Relaxed crystal structures

GaSiO3 (P-31m), relaxed in HSE06:
{"group": "P-31m", "cell": {"a": 4.65, "c": 6.104}, "sites": [["Ga", "2e", 0, 0, 0.3026], ["Si", "2c", "1/3", "2/3", 0], ["O", "6k", 0.3649, 0, 0.1592]]}

GaSiO3 (P1), relaxed in HSE06:
{"group": "P1", "cell": {"a": 4.915, "b": 4.901, "c": 6.326, "alpha": 80.52, "beta": 81.91, "gamma": 111.54}, "sites": [["Ga", "1a", 0.274, 0.132, 0.923], ["Ga", "1a", 0.7441, 0.3643, 0.0481], ["Si", "1a", 0.8161, 0.8121, 0.3595], ["Si", "1a", 0.2368, 0.6626, 0.6382], ["O", "1a", 0.9498, 0.1159, 0.1544], ["O", "1a", 0.1102, 0.7289, 0.8741], ["O", "1a", 0.1463, 0.3072, 0.7002], ["O", "1a", 0.6442, 0.5255, 0.2701], ["O", "1a", 0.597, 0.8513, 0.5591], ["O", "1a", 0.1001, 0.78, 0.4436]]}

AlSiO3 (P-31m), relaxed in HSE06:
{"group": "P-31m", "cell": {"a": 4.709, "c": 5.589}, "sites": [["Al", "2c", "1/3", "2/3", 0], ["Si", "2e", 0, 0, 0.2914], ["O", "6k", 0.3297, 0, 0.1868]]}

GaSiO3 (P-31m), relaxed in HSE06:
{"group": "P-31m", "cell": {"a": 4.845, "c": 5.653}, "sites": [["Ga", "2c", "1/3", "2/3", 0], ["Si", "2e", 0, 0, 0.2936], ["O", "6k", 0.3221, 0, 0.1934]]}
